Relaxed structures from a DFT study of the B20 CoSi(001) / 28.6 O atoms per nm² / B20 CoSi(001) junction

They can include metastable forms and reference structures, such as a clean host or a free molecule. Learned potentials proposed many of the starting structures, and made any amorphous part.

The stack (Co86O22Si86), relaxed in r2SCAN under constraints:
194
Lattice="8.7648 0 0 0 8.7648 0 0 0 41" pbc="T T F"
Si 0.047 0.868 6.547
Si 4.429 0.868 6.547
Co 0.915 3.106 6.5
Co 5.297 3.106 6.5
Si 0.047 5.25 6.547
Si 4.429 5.25 6.547
Co 0.915 7.488 6.5
Co 5.297 7.488 6.5
Co 2.191 0.915 7.415
Co 6.574 0.915 7.415
Si 3.059 3.059 7.368
Si 7.441 3.059 7.368
Co 2.191 5.297 7.415
Co 6.574 5.297 7.415
Si 3.059 7.441 7.368
Si 7.441 7.441 7.368
Co 0 0 8.691
Co 4.382 0 8.691
Si 0.868 2.238 8.738
Si 5.25 2.238 8.738
Co 0 4.382 8.691
Co 4.382 4.382 8.691
Si 0.868 6.621 8.738
Si 5.25 6.621 8.738
Si 2.238 0.047 9.559
Si 6.621 0.047 9.559
Co 3.106 2.191 9.606
Co 7.488 2.191 9.606
Si 2.238 4.429 9.559
Si 6.621 4.429 9.559
Co 3.106 6.574 9.606
Co 7.488 6.574 9.606
Si 0.043 0.853 10.939
Si 4.43 0.87 10.947
Co 0.92 3.096 10.892
Co 5.306 3.096 10.886
Si 4.438 5.245 10.92
Si 0.046 5.254 10.932
Co 0.926 7.48 10.902
Co 5.3 7.486 10.901
Si 7.451 3.054 11.738
Co 2.193 0.882 11.78
Co 6.569 0.935 11.774
Si 3.056 3.035 11.761
Co 2.197 5.316 11.761
Co 6.569 5.302 11.774
Si 3.087 7.421 11.768
Si 7.426 7.44 11.773
Co 4.409 4.341 13.024
Co 4.384 0.001 13.094
Si 0.883 2.203 13.145
Co 8.754 4.371 13.052
Co 0 8.726 13.079
Si 0.847 6.561 13.201
Si 5.261 6.598 13.237
Si 5.246 2.222 13.261
Si 6.546 4.281 13.832
Si 2.282 4.48 13.832
Si 6.558 0.077 13.862
Si 2.205 8.62 13.851
Co 3.057 2.117 13.958
Co 7.506 2.187 13.987
Co 3.152 6.563 14.005
Co 7.414 6.607 13.989
Co 1.176 3.272 15.199
Co 1.016 0.984 15.323
Co 5.545 5.454 15.409
Co 7.948 4.642 15.494
Co 0.639 7.166 15.452
Co 5.371 7.772 15.466
Co 5.024 1.617 15.609
Co 3.688 3.937 15.557
Co 7.598 0.143 15.816
Co 3.178 8.588 15.88
Si 8.118 2.295 16.125
Si 1.239 5.177 16.441
Si 7.248 6.671 16.4
Si 2.848 2.058 16.461
Si 5.624 3.542 16.85
O 2.89 5.246 16.788
Si 3.941 6.565 16.768
O 7.332 3.409 17.079
Si 1.273 8.497 17.054
Si 5.832 0.333 17.175
O 0.699 4.864 17.974
O 2.842 2.356 18.093
O 7.339 6.468 18.058
O 4.062 6.663 18.413
O 5.358 3.677 18.529
O 0.905 0.212 18.552
O 5.748 0.126 18.797
Si 8.411 5.613 18.92
Si 2.571 2.996 19.54
O 2.749 4.601 19.636
O 7.577 4.575 19.838
Si 3.686 5.903 19.771
Si 0.528 0.982 19.928
Si 6.027 4.191 19.901
O 0.501 6.589 19.854
O 1.082 2.49 19.961
O 7.702 1.116 20.124
Si 6.382 0.201 20.292
O 5.128 5.476 20.435
O 3.517 2.406 20.689
O 2.958 6.923 20.785
Si 1.387 7.192 21.034
O 1.153 0.031 21.093
O 6.795 7.606 21.094
O 5.327 0.831 21.332
O 5.876 3.314 21.284
Si 4.659 2.264 21.831
Co 5.671 5.061 22.437
O 0.874 6.462 22.391
Si 6.471 7.118 22.65
Si 8.245 0.957 23.591
Si 0.575 5.238 23.597
Si 3.974 4.699 23.707
Si 4.814 0.305 23.769
Co 0.352 7.684 23.92
Si 1.754 1.812 24.017
Co 4.057 2.352 23.973
Co 4.638 6.882 24.006
Co 8.563 3.099 24.176
Co 7.328 5.907 24.32
Co 6.134 4.053 24.456
Co 6.457 1.8 24.638
Co 2.137 3.933 24.619
Co 6.786 8.227 24.559
Co 2.683 8.652 24.604
Co 2.383 6.262 24.742
Co 0.119 0.711 25.829
Co 0.186 5.096 25.944
Co 4.581 0.676 26.045
Co 4.413 5.112 25.978
Si 0.991 7.371 26.035
Si 0.944 2.879 26.146
Si 5.231 2.907 26.112
Si 5.399 7.198 26.067
Si 6.705 5.084 26.585
Si 2.355 0.748 26.708
Si 6.751 0.734 26.721
Si 2.317 5.14 26.772
Co 3.14 2.881 26.918
Co 7.561 2.923 26.853
Co 7.578 7.225 26.854
Co 3.239 7.311 26.913
Co 0.998 8.239 28.14
Si 0.111 1.583 28.18
Si 4.523 1.586 28.205
Co 0.993 3.836 28.191
Co 5.378 3.855 28.154
Si 0.143 5.971 28.171
Si 4.517 5.969 28.201
Co 5.409 8.209 28.156
Co 2.262 1.63 29.049
Co 6.667 1.631 29.041
Si 3.142 3.782 29.023
Si 7.515 3.794 28.993
Si 3.139 8.179 29.011
Si 7.539 8.151 28.994
Co 2.271 6.023 29.05
Co 6.655 6.015 29.052
Co 0.091 0.728 30.336
Co 4.473 0.728 30.336
Co 0.091 5.11 30.336
Co 4.473 5.11 30.336
Si 0.958 2.966 30.383
Si 5.34 2.966 30.383
Si 0.958 7.348 30.383
Si 5.34 7.348 30.383
Si 2.329 0.775 31.203
Si 6.711 0.775 31.203
Si 2.329 5.157 31.203
Si 6.711 5.157 31.203
Co 3.196 2.919 31.25
Co 7.579 2.919 31.25
Co 3.196 7.301 31.25
Co 7.579 7.301 31.25
Co 1.005 3.833 32.527
Co 5.388 3.833 32.527
Co 1.005 8.216 32.527
Co 5.388 8.216 32.527
Si 0.138 1.595 32.574
Si 4.52 1.595 32.574
Si 0.138 5.977 32.574
Si 4.52 5.977 32.574
Co 2.282 1.642 33.442
Co 6.664 1.642 33.442
Si 3.149 3.786 33.394
Si 7.532 3.786 33.394
Co 2.282 6.025 33.442
Co 6.664 6.025 33.442
Si 3.149 8.169 33.394
Si 7.532 8.169 33.394

The stack (Co86O22Si86), relaxed in r2SCAN under constraints:
194
Lattice="8.7648 0 0 0 8.7648 0 0 0 41" pbc="T T F"
Si 0.047 0.868 6.547
Si 4.429 0.868 6.547
Co 0.915 3.106 6.5
Co 5.297 3.106 6.5
Si 0.047 5.25 6.547
Si 4.429 5.25 6.547
Co 0.915 7.488 6.5
Co 5.297 7.488 6.5
Co 2.191 0.915 7.415
Co 6.574 0.915 7.415
Si 3.059 3.059 7.368
Si 7.441 3.059 7.368
Co 2.191 5.297 7.415
Co 6.574 5.297 7.415
Si 3.059 7.441 7.368
Si 7.441 7.441 7.368
Co 0 0 8.691
Co 4.382 0 8.691
Si 0.868 2.238 8.738
Si 5.25 2.238 8.738
Co 0 4.382 8.691
Co 4.382 4.382 8.691
Si 0.868 6.621 8.738
Si 5.25 6.621 8.738
Si 2.238 0.047 9.559
Si 6.621 0.047 9.559
Co 3.106 2.191 9.606
Co 7.488 2.191 9.606
Si 2.238 4.429 9.559
Si 6.621 4.429 9.559
Co 3.106 6.574 9.606
Co 7.488 6.574 9.606
Si 0.039 0.85 10.946
Co 0.911 3.095 10.893
Co 5.309 3.098 10.887
Si 4.43 5.243 10.918
Si 0.057 5.261 10.941
Co 0.925 7.48 10.901
Co 5.307 7.484 10.899
Si 4.428 0.871 10.953
Si 7.464 3.051 11.735
Co 2.178 0.882 11.782
Co 6.574 0.935 11.785
Si 3.025 3.037 11.766
Co 2.195 5.319 11.773
Co 6.581 5.322 11.751
Si 3.086 7.422 11.751
Si 7.432 7.445 11.782
Co 4.377 4.334 13.003
Co 8.747 4.396 13.076
Co 4.378 8.745 13.089
Co 8.764 8.698 13.095
Si 0.857 2.213 13.182
Si 5.219 2.221 13.234
Si 5.288 6.603 13.22
Si 0.849 6.577 13.254
Si 6.535 4.306 13.745
Si 2.192 8.594 13.834
Si 6.569 0.123 13.903
Si 2.211 4.491 13.887
Co 2.993 2.157 13.957
Co 7.481 2.196 14.01
Co 3.203 6.52 14.083
Co 7.405 6.587 14.072
Co 1.059 1.011 15.302
Co 1.093 3.314 15.326
Co 5.4 5.41 15.312
Co 4.968 1.574 15.491
Co 3.677 3.919 15.494
Co 5.462 7.789 15.457
Co 7.585 4.238 15.651
Co 7.811 8.514 15.717
Co 3.265 8.661 15.746
Si 8.031 2.132 16.199
Si 3.745 6.55 16.337
Si 2.827 2.089 16.504
Si 7.066 6.402 16.464
Si 5.647 3.469 16.601
Si 0.682 4.998 16.605
O 1.045 6.586 16.623
Si 1.302 8.2 16.809
Si 5.826 0.356 17.174
O 7.414 1.008 17.315
O 3.283 6.028 17.806
O 7.339 6.406 18.123
O 2.948 2.177 18.181
O 0.58 4.68 18.207
O 5.663 3.302 18.268
O 0.931 8.58 18.372
O 5.52 8.58 18.696
Si 8.297 5.518 19.102
Si 3.443 5.649 19.351
O 0.829 2.205 19.643
Si 2.361 2.738 19.576
O 5.001 5.429 19.629
Si 0.412 0.639 19.678
Si 5.882 4.089 19.656
O 2.615 4.322 19.737
O 7.414 4.455 19.926
O 7.612 0.555 20.035
O 0.302 6.423 20.164
Si 6.175 8.606 20.199
O 2.939 6.866 20.27
Si 1.505 7.149 20.939
O 1.202 8.728 20.936
O 3.053 2.176 20.974
O 5.411 3.277 20.981
O 6.361 7.216 21.036
O 5.183 0.699 21.116
Si 4.549 2.047 21.733
O 1.527 6.565 22.434
Si 6.29 6.437 22.49
Co 5.399 4.293 22.767
Co 2.279 2.848 22.872
Si 0.122 3.401 22.995
Co 7.511 4.958 23.721
Si 7.816 0.615 23.758
Si 0.498 6.393 23.77
Si 2.818 0.725 23.885
Co 4.503 2.219 23.927
Si 3.452 4.52 23.933
Co 7.011 2.593 24.073
Co 2.689 6.813 24.274
Co 7.283 7.358 24.316
Co 5.189 6.284 24.473
Co 5.266 0.053 24.656
Co 0.821 2.013 24.672
Co 1.232 4.482 24.733
Co 0.917 8.471 24.766
Co 5.53 4.116 25.022
Co 7.543 0.896 26.017
Si 8.27 3.25 25.955
Si 3.997 7.535 26.032
Co 3.118 0.947 26.07
Co 3.232 5.279 26.12
Co 7.536 5.37 26.106
Si 3.965 3.057 26.151
Si 8.454 7.435 26.269
Si 5.355 0.96 26.747
Si 0.956 0.97 26.823
Si 1.013 5.339 26.839
Si 5.38 5.394 26.897
Co 6.23 7.504 26.93
Co 1.836 3.105 26.979
Co 1.88 7.466 26.995
Co 6.227 3.052 27.058
Co 8.422 4.046 28.233
Co 4.051 8.438 28.233
Si 3.168 1.797 28.289
Si 7.594 1.795 28.262
Co 4.054 4.033 28.272
Si 3.205 6.188 28.291
Si 7.547 6.183 28.304
Co 8.426 8.436 28.285
Co 0.936 1.85 29.145
Si 1.796 4 29.091
Si 6.193 3.982 29.124
Si 1.817 8.377 29.1
Si 6.181 8.392 29.081
Co 5.297 1.84 29.164
Co 0.936 6.232 29.157
Co 5.332 6.24 29.156
Co 3.132 0.938 30.436
Co 7.514 0.938 30.436
Co 3.132 5.321 30.436
Co 7.514 5.321 30.436
Si 4 3.177 30.483
Si 8.382 3.177 30.483
Si 4 7.559 30.483
Si 8.382 7.559 30.483
Si 0.988 0.985 31.304
Si 5.37 0.985 31.304
Si 0.988 5.368 31.304
Si 5.37 5.368 31.304
Co 1.856 3.13 31.351
Co 6.238 3.13 31.351
Co 1.856 7.512 31.351
Co 6.238 7.512 31.351
Co 4.047 4.044 32.627
Co 8.429 4.044 32.627
Co 4.047 8.427 32.627
Co 8.429 8.427 32.627
Si 3.179 1.806 32.674
Si 7.562 1.806 32.674
Si 3.179 6.188 32.674
Si 7.562 6.188 32.674
Co 0.941 1.853 33.542
Co 5.323 1.853 33.542
Si 1.808 3.997 33.495
Si 6.191 3.997 33.495
Co 0.941 6.235 33.542
Co 5.323 6.235 33.542
Si 1.808 8.379 33.495
Si 6.191 8.379 33.495

The stack (Co87O22Si87), relaxed in r2SCAN under constraints:
196
Lattice="8.7648 0 0 0 8.7648 0 0 0 41" pbc="T T F"
Si 0.047 0.868 6.547
Si 4.429 0.868 6.547
Co 0.915 3.106 6.5
Co 5.297 3.106 6.5
Si 0.047 5.25 6.547
Si 4.429 5.25 6.547
Co 0.915 7.488 6.5
Co 5.297 7.488 6.5
Co 2.191 0.915 7.415
Co 6.574 0.915 7.415
Si 3.059 3.059 7.368
Si 7.441 3.059 7.368
Co 2.191 5.297 7.415
Co 6.574 5.297 7.415
Si 3.059 7.441 7.368
Si 7.441 7.441 7.368
Co 0 0 8.691
Co 4.382 0 8.691
Si 0.868 2.238 8.738
Si 5.25 2.238 8.738
Co 0 4.382 8.691
Co 4.382 4.382 8.691
Si 0.868 6.621 8.738
Si 5.25 6.621 8.738
Si 2.238 0.047 9.559
Si 6.621 0.047 9.559
Co 3.106 2.191 9.606
Co 7.488 2.191 9.606
Si 2.238 4.429 9.559
Si 6.621 4.429 9.559
Co 3.106 6.574 9.606
Co 7.488 6.574 9.606
Si 0.045 0.854 10.939
Si 4.429 0.875 10.948
Co 0.926 3.087 10.889
Co 5.309 3.098 10.891
Si 0.051 5.248 10.924
Si 4.435 5.243 10.925
Co 0.925 7.479 10.899
Co 5.3 7.487 10.902
Si 7.454 3.044 11.741
Co 2.188 0.887 11.782
Co 6.569 0.947 11.778
Si 3.06 3.03 11.771
Co 2.199 5.304 11.76
Co 6.57 5.317 11.757
Si 3.082 7.418 11.77
Si 7.433 7.445 11.766
Co 4.406 4.345 13.039
Co 8.75 4.364 13.03
Co 4.374 0.014 13.084
Co 8.763 8.731 13.08
Si 0.874 2.211 13.16
Si 0.847 6.552 13.178
Si 5.26 6.63 13.24
Si 5.247 2.232 13.304
Si 6.537 0.089 13.842
Si 6.568 4.318 13.779
Si 2.247 4.457 13.839
Si 2.2 8.618 13.848
Co 3.041 2.12 13.98
Co 3.14 6.549 13.996
Co 7.434 6.593 13.982
Co 7.516 2.192 14.069
Co 1.122 3.265 15.248
Co 1.01 1.014 15.316
Co 5.492 5.519 15.315
Co 0.703 7.18 15.4
Co 5.394 7.814 15.477
Co 5.097 1.508 15.624
Co 3.629 3.943 15.565
Co 7.741 4.399 15.585
Co 7.661 0.027 15.691
Co 3.179 8.567 15.864
Si 8.105 2.296 16.341
Si 1.226 5.188 16.395
Si 7.259 6.645 16.381
Si 2.936 2.015 16.492
Si 5.737 3.646 16.529
O 2.881 5.269 16.798
Si 3.971 6.563 16.807
Si 1.272 8.501 17.026
Si 6.345 0.679 17.371
O 7.479 1.88 17.85
O 0.661 4.829 17.918
O 7.407 6.493 18.034
O 2.952 2.242 18.152
O 5.597 3.947 18.16
O 4.199 6.521 18.448
O 0.875 0.175 18.526
O 5.974 8.74 18.806
Si 8.466 5.644 18.916
Si 2.53 2.889 19.555
O 2.763 4.473 19.618
Si 6.125 4.059 19.672
O 7.631 4.599 19.83
Si 3.769 5.729 19.776
O 0.646 6.64 19.758
Si 0.541 0.921 19.918
O 0.999 2.463 19.892
O 5.863 2.673 20.422
Si 6.451 8.669 20.36
O 7.826 0.755 20.468
O 5.109 5.101 20.491
O 3.325 2.205 20.835
O 3.088 6.791 20.777
Si 1.549 7.228 20.95
O 1.508 0.116 21.007
O 6.792 7.237 21.072
O 5.278 0.473 21.306
Si 4.822 2.026 21.555
O 0.882 6.662 22.257
Co 2.521 1.359 22.551
Co 5.314 4.814 22.603
Si 6.553 6.626 22.603
Si 6.719 3.217 23.076
Co 4.58 2.371 23.771
Co 7.91 4.892 23.812
Si 3.648 0.061 23.917
Si 0.623 6.606 23.862
Co 0.059 2.614 23.999
Si 3.596 4.962 24.009
Si 7.937 0.581 24.071
Co 4.891 6.871 24.118
Si 2.347 2.58 24.431
Co 7.325 7.265 24.553
Co 1.404 0.447 24.691
Co 1.477 4.646 24.84
Co 5.734 0.315 24.875
Co 5.829 4.726 24.923
Co 2.529 6.998 24.853
Co 6.646 2.435 25.056
Co 3.667 1.299 26.05
Si 0.073 3.41 26.143
Si 4.598 3.374 26.18
Co 8.092 5.627 26.18
Si 0.274 7.779 26.204
Si 4.569 7.752 26.234
Co 8.153 1.156 26.296
Co 3.747 5.549 26.279
Si 1.552 1.266 26.923
Si 1.549 5.645 26.921
Si 5.916 1.246 26.987
Si 5.929 5.688 27
Co 2.394 3.382 27.06
Co 6.814 7.783 27.114
Co 6.782 3.428 27.196
Co 2.435 7.776 27.154
Si 3.737 2.103 28.375
Si 8.144 2.107 28.432
Co 0.238 4.348 28.357
Co 4.603 4.325 28.393
Si 3.75 6.476 28.44
Si 8.146 6.48 28.398
Co 0.244 8.721 28.385
Co 4.6 8.743 28.368
Si 2.37 4.298 29.204
Si 2.367 8.692 29.24
Si 6.759 8.687 29.224
Co 5.865 2.147 29.28
Co 1.506 2.156 29.278
Si 6.745 4.314 29.259
Co 1.496 6.534 29.287
Co 5.884 6.544 29.287
Co 3.698 1.246 30.563
Co 8.08 1.246 30.563
Si 0.183 3.484 30.61
Si 4.566 3.484 30.61
Co 3.698 5.628 30.563
Co 8.08 5.628 30.563
Si 0.183 7.867 30.61
Si 4.566 7.867 30.61
Si 1.554 1.293 31.431
Si 5.936 1.293 31.431
Si 1.554 5.675 31.431
Si 5.936 5.675 31.431
Co 2.421 3.437 31.478
Co 6.804 3.437 31.478
Co 2.421 7.819 31.478
Co 6.804 7.819 31.478
Si 3.745 2.113 32.801
Si 8.127 2.113 32.801
Co 0.23 4.352 32.754
Co 4.613 4.352 32.754
Si 3.745 6.496 32.801
Si 8.127 6.496 32.801
Co 0.23 8.734 32.754
Co 4.613 8.734 32.754
Si 2.374 4.305 33.622
Si 6.757 4.305 33.622
Si 2.374 8.687 33.622
Si 6.757 8.687 33.622
Co 1.507 2.16 33.669
Co 5.889 2.16 33.669
Co 1.507 6.543 33.669
Co 5.889 6.543 33.669

The stack (Co85O22Si85), relaxed in r2SCAN under constraints:
192
Lattice="8.7648 0 0 0 8.7648 0 0 0 41" pbc="T T F"
Si 0.047 0.868 6.547
Si 4.429 0.868 6.547
Co 0.915 3.106 6.5
Co 5.297 3.106 6.5
Si 0.047 5.25 6.547
Si 4.429 5.25 6.547
Co 0.915 7.488 6.5
Co 5.297 7.488 6.5
Co 2.191 0.915 7.415
Co 6.574 0.915 7.415
Si 3.059 3.059 7.368
Si 7.441 3.059 7.368
Co 2.191 5.297 7.415
Co 6.574 5.297 7.415
Si 3.059 7.441 7.368
Si 7.441 7.441 7.368
Co 0 0 8.691
Co 4.382 0 8.691
Si 0.868 2.238 8.738
Si 5.25 2.238 8.738
Co 0 4.382 8.691
Co 4.382 4.382 8.691
Si 0.868 6.621 8.738
Si 5.25 6.621 8.738
Si 2.238 0.047 9.559
Si 6.621 0.047 9.559
Co 3.106 2.191 9.606
Co 7.488 2.191 9.606
Si 2.238 4.429 9.559
Si 6.621 4.429 9.559
Co 3.106 6.574 9.606
Co 7.488 6.574 9.606
Si 4.42 0.849 10.919
Si 0.053 0.865 10.938
Co 0.932 3.097 10.894
Co 5.296 3.109 10.877
Si 0.05 5.255 10.934
Co 0.927 7.483 10.89
Co 5.304 7.476 10.891
Si 4.437 5.258 10.957
Co 6.556 0.907 11.732
Si 7.416 3.084 11.744
Co 2.203 0.892 11.797
Si 3.088 3.024 11.751
Co 2.185 5.29 11.774
Co 6.577 5.341 11.81
Si 3.033 7.415 11.798
Si 7.447 7.438 11.764
Co 0.001 4.383 13.037
Co 0.005 8.721 13.038
Co 4.381 8.725 13.046
Si 5.252 2.203 13.137
Co 4.361 4.371 13.071
Si 0.86 2.152 13.166
Si 0.886 6.617 13.267
Si 5.266 6.627 13.257
Si 6.526 0.004 13.842
Co 7.46 2.156 13.839
Si 2.132 4.22 13.779
Si 2.35 0.105 14.05
Co 3.146 2.191 13.953
Si 6.767 4.558 14.036
Co 3.076 6.481 13.981
Co 7.496 6.686 14.119
Co 5.449 3.267 15.121
Co 1.027 5.325 15.287
Co 5.159 5.696 15.271
Co 1.166 7.658 15.348
Co 8.089 0.275 15.459
Co 0.756 2.618 15.456
Co 3.265 4.252 15.647
Co 4.203 7.909 15.591
Co 5.711 0.985 15.758
Si 7.412 2.506 15.999
Si 6.503 7.429 16.151
Si 2.866 6.319 16.475
Si 1.004 0.849 16.984
Si 4.488 3.277 17.134
Si 1.199 3.947 17.119
O 4.617 1.641 17.331
Si 3.952 0.137 17.588
O 6.832 6.733 17.612
O 2.371 0.49 17.837
O 0.004 4.886 17.84
O 2.68 6.324 18.128
O 8.745 1.119 18.258
O 1.982 3.326 18.428
O 4.927 3.794 18.596
Si 7.806 5.935 18.625
O 4.666 8.493 19.019
O 8.677 7.033 19.412
O 6.867 5.142 19.698
Si 2.78 6.19 19.728
Si 8.336 1.425 19.783
O 6.742 1.208 19.876
Si 5.355 4.642 19.888
Si 1.609 3.476 20.008
O 4.307 5.849 20.101
O 0.097 2.913 20.212
Si 5.514 0.231 20.318
O 1.767 5.05 20.32
O 2.258 7.511 20.493
Si 0.652 7.651 20.709
O 0.308 0.448 20.831
O 2.687 2.692 20.884
O 5.165 3.716 21.233
O 6.076 7.721 21.179
O 4.618 1.116 21.313
Si 4.033 2.552 21.803
O 0.136 6.928 22.039
Si 5.878 6.934 22.625
Co 4.96 4.823 22.949
Si 8.725 7.007 23.668
Si 2.937 0.648 24.028
Si 7.219 1.149 23.988
Co 3.767 2.812 23.982
Co 7.194 5.257 23.981
Co 8.232 3.131 24.108
Si 3.024 5.295 24.072
Co 4.245 7.283 24.087
Co 6.714 7.79 24.505
Si 1.632 3.012 24.599
Co 5.962 3.212 24.664
Co 1.909 7.461 24.658
Co 0.64 0.82 24.77
Co 0.827 5.172 24.842
Co 5.088 0.882 24.872
Co 5.213 5.398 25.134
Si 8.104 3.995 26.148
Co 2.924 1.783 26.156
Co 7.328 1.775 26.199
Si 3.842 3.92 26.195
Co 7.318 6.184 26.242
Si 3.825 8.286 26.194
Si 8.233 8.312 26.248
Co 2.977 6.098 26.277
Si 0.746 1.804 26.919
Si 5.15 1.821 26.937
Si 0.784 6.197 26.908
Co 1.64 3.911 27.075
Co 6.006 3.945 27.123
Si 5.155 6.277 27.134
Co 1.656 8.325 27.092
Co 6.033 8.358 27.109
Co 3.838 0.513 28.363
Co 8.227 0.523 28.38
Si 2.968 2.637 28.393
Si 7.367 2.657 28.402
Co 3.831 4.864 28.402
Co 8.229 4.888 28.355
Si 2.967 7.033 28.43
Si 7.378 7.043 28.413
Si 1.601 0.47 29.214
Si 5.983 0.483 29.22
Si 1.595 4.846 29.205
Si 5.99 4.841 29.236
Co 0.725 2.703 29.275
Co 5.101 2.698 29.275
Co 0.732 7.086 29.279
Co 5.12 7.1 29.297
Co 2.925 1.794 30.558
Co 7.307 1.794 30.558
Si 3.792 4.032 30.606
Si 8.175 4.032 30.606
Co 2.925 6.176 30.558
Co 7.307 6.176 30.558
Si 3.792 8.415 30.606
Si 8.175 8.415 30.606
Si 0.781 1.841 31.426
Si 5.163 1.841 31.426
Si 0.781 6.223 31.426
Si 5.163 6.223 31.426
Co 1.648 3.985 31.473
Co 6.031 3.985 31.473
Co 1.648 8.367 31.473
Co 6.031 8.367 31.473
Co 3.839 0.517 32.75
Co 8.222 0.517 32.75
Co 3.839 4.9 32.75
Co 8.222 4.9 32.75
Si 2.972 2.661 32.797
Si 7.354 2.661 32.797
Si 2.972 7.044 32.797
Si 7.354 7.044 32.797
Si 1.601 0.47 33.617
Si 5.983 0.47 33.617
Si 1.601 4.853 33.617
Si 5.983 4.853 33.617
Co 0.734 2.709 33.664
Co 5.116 2.709 33.664
Co 0.734 7.091 33.664
Co 5.116 7.091 33.664

The stack (Co85O22Si85), relaxed in r2SCAN under constraints:
192
Lattice="8.7648 0 0 0 8.7648 0 0 0 41" pbc="T T F"
Si 0.047 0.868 6.547
Si 4.429 0.868 6.547
Co 0.915 3.106 6.5
Co 5.297 3.106 6.5
Si 0.047 5.25 6.547
Si 4.429 5.25 6.547
Co 0.915 7.488 6.5
Co 5.297 7.488 6.5
Co 2.191 0.915 7.415
Co 6.574 0.915 7.415
Si 3.059 3.059 7.368
Si 7.441 3.059 7.368
Co 2.191 5.297 7.415
Co 6.574 5.297 7.415
Si 3.059 7.441 7.368
Si 7.441 7.441 7.368
Co 0 0 8.691
Co 4.382 0 8.691
Si 0.868 2.238 8.738
Si 5.25 2.238 8.738
Co 0 4.382 8.691
Co 4.382 4.382 8.691
Si 0.868 6.621 8.738
Si 5.25 6.621 8.738
Si 2.238 0.047 9.559
Si 6.621 0.047 9.559
Co 3.106 2.191 9.606
Co 7.488 2.191 9.606
Si 2.238 4.429 9.559
Si 6.621 4.429 9.559
Co 3.106 6.574 9.606
Co 7.488 6.574 9.606
Si 0.043 0.854 10.937
Si 4.429 0.869 10.947
Co 0.92 3.096 10.889
Co 5.309 3.096 10.888
Si 4.44 5.243 10.926
Si 0.05 5.255 10.927
Co 0.921 7.481 10.899
Co 5.298 7.483 10.902
Si 7.459 3.046 11.739
Co 2.19 0.887 11.771
Co 6.571 0.932 11.77
Si 3.06 3.034 11.769
Co 2.198 5.309 11.753
Co 6.579 5.302 11.778
Si 3.075 7.422 11.771
Si 7.428 7.441 11.774
Co 4.432 4.339 13.045
Co 4.385 -0.001 13.086
Si 0.886 2.212 13.132
Co 8.755 4.387 13.055
Co 8.761 8.739 13.076
Si 0.851 6.574 13.197
Si 5.255 6.617 13.222
Si 5.25 2.215 13.261
Si 6.587 4.257 13.821
Si 2.257 4.472 13.817
Si 6.54 0.065 13.867
Si 2.188 8.64 13.856
Co 3.049 2.133 13.974
Co 7.531 2.166 13.992
Co 3.118 6.57 13.986
Co 7.434 6.632 13.994
Co 1.065 3.301 15.18
Co 5.402 5.469 15.184
Co 0.983 1.059 15.311
Co 5.025 1.345 15.447
Co 0.669 7.184 15.444
Co 3.595 4.056 15.479
Co 7.866 4.628 15.534
Co 5.373 7.738 15.556
Co 7.604 0.127 15.815
Co 3.12 8.591 15.887
Si 7.911 2.314 16.211
Si 1.265 5.19 16.437
Si 7.232 6.63 16.416
Si 2.951 2.091 16.457
O 2.933 5.271 16.816
Si 3.927 6.625 16.832
Si 1.193 8.568 17.048
O 7.288 3.497 17.078
Si 5.916 0.333 17.233
O 0.733 4.877 17.956
O 3.043 2.349 18.099
O 7.362 6.457 18.059
O 4.215 6.649 18.441
O 0.792 0.369 18.491
O 5.91 0.176 18.851
Si 8.475 5.646 18.926
O 2.887 4.596 19.532
Si 2.711 2.999 19.552
O 0.628 6.718 19.713
Si 3.853 5.849 19.799
O 1.189 2.554 19.927
O 7.739 4.638 19.935
Si 0.603 1.059 19.95
O 7.815 1.07 20.349
Si 6.458 0.191 20.404
O 5.219 5.385 20.493
O 3.638 2.483 20.75
O 3.069 6.859 20.786
Si 1.516 7.275 20.933
O 1.437 0.128 20.976
Si 6.53 4.589 20.977
O 6.813 7.538 21.143
O 6.135 3.099 21.334
O 5.337 0.748 21.4
Si 4.82 2.243 21.844
O 0.861 6.683 22.259
O 7.034 5.331 22.364
Si 6.59 6.941 22.681
Si 0.669 6.781 23.878
Si 3.649 0.422 24.117
Si 7.964 0.882 24.089
Co 4.5 2.575 24.063
Co 7.972 4.898 24.113
Co 0.21 2.836 24.23
Si 3.723 5.003 24.171
Co 4.957 7.089 24.203
Co 7.437 7.555 24.614
Si 2.376 2.732 24.681
Co 6.725 2.868 24.848
Co 2.683 7.17 24.754
Co 1.374 0.525 24.882
Co 5.804 0.62 24.959
Co 1.55 4.896 24.951
Co 5.848 5.076 25.045
Co 3.649 1.511 26.257
Co 8.058 1.454 26.325
Si 4.584 3.643 26.279
Si 0.082 3.693 26.264
Co 8.036 5.878 26.309
Si 4.541 8.026 26.306
Co 3.701 5.82 26.366
Si 0.188 8.016 26.363
Si 1.481 1.513 27.021
Si 5.872 1.526 27.036
Si 1.505 5.903 27.01
Si 5.879 5.942 27.105
Co 2.369 3.63 27.169
Co 6.752 3.637 27.213
Co 2.375 8.026 27.191
Co 6.75 8.043 27.198
Co 0.188 4.594 28.447
Co 0.184 0.223 28.478
Co 4.562 0.222 28.458
Si 3.699 2.354 28.486
Si 8.092 2.359 28.51
Co 4.567 4.581 28.477
Si 3.7 6.738 28.518
Si 8.088 6.737 28.502
Si 2.327 0.173 29.308
Si 6.706 0.177 29.31
Si 2.324 4.553 29.296
Si 6.709 4.554 29.318
Co 1.455 2.407 29.366
Co 5.829 2.404 29.367
Co 1.453 6.789 29.366
Co 5.839 6.794 29.372
Co 3.651 1.496 30.647
Co 8.033 1.496 30.647
Co 3.651 5.878 30.647
Co 8.033 5.878 30.647
Si 0.136 3.734 30.694
Si 4.518 3.734 30.694
Si 0.136 8.116 30.694
Si 4.518 8.116 30.694
Si 1.507 1.543 31.515
Si 5.889 1.543 31.515
Si 1.507 5.925 31.515
Si 5.889 5.925 31.515
Co 2.374 3.687 31.562
Co 6.757 3.687 31.562
Co 2.374 8.069 31.562
Co 6.757 8.069 31.562
Co 0.183 0.219 32.838
Co 4.566 0.219 32.838
Co 0.183 4.602 32.838
Co 4.566 4.602 32.838
Si 3.698 2.363 32.885
Si 8.08 2.363 32.885
Si 3.698 6.746 32.885
Si 8.08 6.746 32.885
Si 2.327 0.172 33.706
Si 6.71 0.172 33.706
Si 2.327 4.555 33.706
Si 6.71 4.555 33.706
Co 1.46 2.41 33.753
Co 5.842 2.41 33.753
Co 1.46 6.793 33.753
Co 5.842 6.793 33.753
